Relaxed structures: I4/mmm In(001) on P4/nmm ZrSiSe(001)

5 cells of In(001) on 4 of ZrSiSe(001), with [2-10] along [100]; the film is strained by −2.4% and −2.4% in the plane and +5.2% along its normal. The learned potential PET-MAD placed the film on the substrate, for up to three pairs of terminations. DFT then relaxed up to 6 Å on each side of the interface, with the rest of the substrate held and the rest of the film rigid, and the same atoms of each slab alone.

The interface (In25Se16Si16Zr16), relaxed in r2SCAN+rVV10:
73
Lattice="7.2191 0 0 0 7.2191 0 0 0 40.96" pbc="T T F"
Se 1.802 0.002 6.612
Se 5.412 0.002 6.612
Se 1.802 3.612 6.612
Se 5.412 3.612 6.612
Zr 3.607 1.806 7.741
Zr 7.217 1.806 7.741
Zr 3.607 5.416 7.741
Zr 7.217 5.416 7.741
Si 3.607 0.001 9.886
Si 7.217 0.001 9.886
Si 1.801 1.804 9.886
Si 5.41 1.804 9.886
Si 3.607 3.61 9.886
Si 7.217 3.61 9.886
Si 1.801 5.413 9.886
Si 5.41 5.413 9.886
Zr 1.805 0 12.038
Zr 5.414 0 12.038
Zr 1.805 3.61 12.038
Zr 5.414 3.61 12.038
Se 0 1.805 13.072
Se 3.61 1.805 13.072
Se 0 5.414 13.072
Se 3.61 5.414 13.072
Se 1.805 0 15.235
Se 5.414 0 15.235
Se 1.805 3.61 15.235
Se 5.414 3.61 15.235
Zr 0 1.805 16.269
Zr 3.61 1.805 16.269
Zr 0 5.414 16.269
Zr 3.61 5.414 16.269
Si 3.607 0 18.432
Si 1.804 1.802 18.428
Si 5.414 1.807 18.43
Si 0.002 3.609 18.429
Si 3.612 3.61 18.431
Si 1.804 5.412 18.43
Si 5.414 5.416 18.433
Si 7.215 7.218 18.43
Zr 1.792 0.003 20.563
Zr 5.417 0.013 20.569
Zr 1.802 3.596 20.562
Zr 5.427 3.606 20.568
Se 3.607 5.412 21.639
Se 0.001 1.806 21.689
Se 3.608 1.803 21.685
Se 0.003 5.414 21.685
In 2.065 1.141 24.521
In 5.008 2.759 24.544
In 0.721 4.069 24.538
In 3.517 5.551 24.541
In 6.322 7.036 24.518
In 7.121 1.944 27.031
In 4.236 0.503 27.091
In 2.799 3.373 27.112
In 5.689 4.843 27.092
In 1.336 6.275 27.085
In 2.126 1.253 29.739
In 5.014 2.697 29.739
In 0.682 4.141 29.739
In 3.57 5.585 29.739
In 6.458 7.029 29.739
In 4.292 0.524 32.177
In 7.18 1.968 32.177
In 2.848 3.412 32.177
In 5.736 4.856 32.177
In 1.405 6.3 32.177
In 2.127 1.251 34.62
In 5.014 2.695 34.62
In 0.683 4.139 34.62
In 3.57 5.583 34.62
In 6.458 7.027 34.62

The strained slab of I4/mmm In(001) alone (In25), relaxed in r2SCAN+rVV10:
25
Lattice="7.2191 0 0 0 7.2191 0 0 0 23.04" pbc="T T F"
In 2.107 1.242 6.409
In 4.994 2.686 6.409
In 0.663 4.129 6.409
In 3.55 5.573 6.409
In 6.438 7.017 6.409
In 4.272 0.519 8.921
In 7.16 1.963 8.921
In 2.829 3.407 8.921
In 5.716 4.851 8.921
In 1.385 6.294 8.921
In 2.108 1.244 11.518
In 4.995 2.688 11.518
In 0.664 4.132 11.518
In 3.551 5.575 11.518
In 6.439 7.019 11.518
In 4.274 0.515 13.956
In 7.161 1.959 13.956
In 2.83 3.403 13.956
In 5.717 4.846 13.956
In 1.386 6.29 13.956
In 2.108 1.242 16.399
In 4.996 2.686 16.399
In 0.664 4.13 16.399
In 3.552 5.573 16.399
In 6.439 7.017 16.399
